Relaxed crystal structures

Ba(BF4)F (P21), relaxed in r2SCAN:
{"group": "P2_1", "cell": {"a": 4.965, "b": 4.494, "c": 8.481, "beta": 89.78}, "sites": [["Ba", "2a", 0.2428, 0.25, 0.1608], ["F", "2a", 0.7416, 0.2527, 1.0162], ["B", "2a", 0.7359, 0.6563, 0.36], ["F", "2a", 0.7699, 0.7515, 0.5126], ["F", "2a", 0.9466, 0.763, 0.2618], ["F", "2a", 0.4911, 0.7616, 0.2971], ["F", "2a", 0.7353, 0.3464, 0.3478]]}

Ba2Si(BF4)2F6 (P1), relaxed in r2SCAN:
{"group": "P1", "cell": {"a": 4.881, "b": 4.75, "c": 10.681, "alpha": 81.48, "beta": 83.89, "gamma": 94.75}, "sites": [["Ba", "1a", 0.352, 0.341, 0.2145], ["Ba", "1a", 0.6296, 0.6797, 0.7697], ["Si", "1a", -0.0135, 0.0079, -0.0046], ["F", "1a", 0.2656, 0.2572, 0.9638], ["F", "1a", 0.7067, 0.7588, 0.0267], ["F", "1a", 0.1478, 0.8249, 0.1095], ["F", "1a", 0.8253, 0.1917, 0.8812], ["F", "1a", 0.8469, 0.1946, 0.1056], ["F", "1a", 0.1244, 0.8187, 0.8857], ["B", "1a", 0.7599, 0.7331, 0.3834], ["F", "1a", 0.5305, 0.8186, 0.3198], ["F", "1a", -0.0185, 0.9404, 0.3496], ["F", "1a", 0.829, 0.4787, 0.3395], ["F", "1a", 0.6864, 0.6904, 0.5137], ["B", "1a", 0.2003, 0.128, 0.6021], ["F", "1a", 0.375, 0.2264, 0.6883], ["F", "1a", 0.9343, 0.2054, 0.6292], ["F", "1a", 0.1855, 0.8249, 0.6262], ["F", "1a", 0.3126, 0.2359, 0.4788]]}

BaBe(BF4)F3 (P21), relaxed in r2SCAN:
{"group": "P2_1", "cell": {"a": 4.952, "b": 4.447, "c": 11.926, "beta": 96.05}, "sites": [["Ba", "2a", 0.6731, 0.84, 0.2545], ["Be", "2a", -0.0065, 0.4894, 0.0731], ["B", "2a", 0.218, 0.2402, 0.4013], ["F", "2a", 0.142, 0.236, 0.0131], ["F", "2a", 0.1755, 0.6771, 0.1579], ["F", "2a", 0.7612, 0.3467, 0.1319], ["F", "2a", 0.4262, 0.3472, 0.3387], ["F", "2a", -0.0327, 0.3583, 0.3562], ["F", "2a", 0.2062, -0.072, 0.3837], ["F", "2a", 0.2736, 0.3159, 0.5132]]}

LiBa2Al(BF4)2F6 (R3), relaxed in r2SCAN:
{"group": "R3", "cell": {"a": 5.184, "c": 34.075}, "sites": [["Ba", "3a", 0, 0, 0.0822], ["Ba", "3a", 0, 0, 0.921], ["Al", "3a", 0, 0, 0.6682], ["Li", "3a", 0, 0, 0.3349], ["B", "3a", 0, 0, 0.7997], ["B", "3a", 0, 0, 0.2035], ["F", "3a", 0, 0, 0.8401], ["F", "3a", 0, 0, 0.1631], ["F", "9b", 0.3926, 0.0333, 0.0319], ["F", "9b", 0.3932, 0.3606, 0.9711], ["F", "9b", 0.52, 0.0406, 0.1181], ["F", "9b", 0.4801, 0.9592, 0.8851]]}

Ba2Si(BF4)2F6 (R3), relaxed in r2SCAN:
{"group": "R3", "cell": {"a": 5.306, "c": 33.229}, "sites": [["Ba", "3a", 0, 0, 0.0813], ["Ba", "3a", 0, 0, 0.922], ["Si", "3a", 0, 0, 0.6675], ["B", "3a", 0, 0, 0.7984], ["B", "3a", 0, 0, 0.2047], ["F", "3a", 0, 0, 0.84], ["F", "3a", 0, 0, 0.163], ["F", "9b", 0.4032, 0.0765, 0.0305], ["F", "9b", 0.4108, 0.3416, 0.9713], ["F", "9b", 0.5249, 0.0468, 0.1167], ["F", "9b", 0.4754, 0.9529, 0.8864]]}

Ba2Si(BF4)2F6 (C2/m), relaxed in r2SCAN:
{"group": "C2/m", "cell": {"a": 6.532, "b": 6.998, "c": 10.861, "beta": 101.71}, "sites": [["Ba", "4i", 0.3372, 0, 0.7759], ["Si", "2a", 0, 0, 0], ["B", "4i", 0.171, 0, 0.3905], ["F", "4i", 0.265, 0, 0.026], ["F", "4i", 0.269, 0, 0.5152], ["F", "4i", 0.317, 0, 0.3116], ["F", "8j", 0.0021, 0.1702, 0.1114], ["F", "8j", 0.0428, 0.1628, 0.3614]]}

Ba2Si(BF4)2F6 (P-1), relaxed in r2SCAN:
{"group": "P-1", "cell": {"a": 4.897, "b": 4.682, "c": 10.885, "alpha": 78.39, "beta": 84.8, "gamma": 96.52}, "sites": [["Ba", "2i", 0.6318, 0.6893, 0.7779], ["Si", "1a", 0, 0, 0], ["B", "2i", 0.2096, 0.1332, 0.6077], ["F", "2i", 0.4043, 0.2363, 0.6835], ["F", "2i", 0.9551, 0.2228, 0.6358], ["F", "2i", 0.1783, 0.8208, 0.6433], ["F", "2i", 0.3079, 0.2274, 0.4817], ["F", "2i", 0.2871, 0.2561, 0.9685], ["F", "2i", 0.8454, 0.1984, 0.8846], ["F", "2i", 0.1324, 0.8193, 0.8938]]}

Ba3Si(BF4)4F6 (P1), relaxed in r2SCAN:
{"group": "P1", "cell": {"a": 4.923, "b": 4.771, "c": 16.399, "alpha": 92.89, "beta": 95.11, "gamma": 93.42}, "sites": [["Ba", "1a", 0.451, 0.436, 0.1375], ["Ba", "1a", 0.9978, 0.9805, 0.4953], ["Ba", "1a", 0.5361, 0.5762, 0.852], ["Si", "1a", 0.9909, 0.0043, 0.9968], ["F", "1a", 0.2446, 0.2407, 0.9766], ["F", "1a", 0.7364, 0.7671, 0.0167], ["F", "1a", 0.2122, 0.873, 0.068], ["F", "1a", 0.7699, 0.1365, 0.9256], ["F", "1a", 0.9006, 0.2354, 0.0697], ["F", "1a", 0.0799, 0.7701, 0.924], ["B", "1a", 0.9502, 0.8972, 0.245], ["F", "1a", 0.6989, 0.9814, 0.208], ["F", "1a", 0.1647, 0.0759, 0.2266], ["F", "1a", 0.9798, 0.6231, 0.2105], ["F", "1a", 0.9424, 0.8912, 0.3292], ["B", "1a", 0.4984, 0.5199, 0.3867], ["F", "1a", 0.7509, 0.4325, 0.4214], ["F", "1a", 0.2863, 0.3428, 0.4082], ["F", "1a", 0.4701, 0.7949, 0.4212], ["F", "1a", 0.4972, 0.5247, 0.3025], ["B", "1a", 0.4813, 0.4546, 0.6037], ["F", "1a", 0.2172, 0.5139, 0.5691], ["F", "1a", 0.6756, 0.6442, 0.5781], ["F", "1a", 0.5287, 0.1814, 0.5731], ["F", "1a", 0.4894, 0.4701, 0.6882], ["B", "1a", 0.0272, 0.9531, 0.7446], ["F", "1a", 0.2401, 0.0915, 0.7989], ["F", "1a", 0.7747, 0.0393, 0.7646], ["F", "1a", 0.0339, 0.6626, 0.7578], ["F", "1a", 0.0715, 0.0086, 0.6648]]}

Ba2Si(BF4)2F6 (C2/m), relaxed in r2SCAN:
{"group": "C2/m", "cell": {"a": 6.612, "b": 7.116, "c": 10.555, "beta": 99.96}, "sites": [["Ba", "4i", 0.3528, 0, 0.7798], ["Si", "2a", 0, 0, 0], ["B", "4i", 0.241, 0, 0.3878], ["F", "4i", 0.0293, 0, 0.3594], ["F", "4i", 0.2612, 0, 0.0348], ["F", "4i", 0.3071, 0, 0.5196], ["F", "8j", 0.0127, 0.1674, 0.8875], ["F", "8j", 0.1802, 0.3408, 0.6685]]}
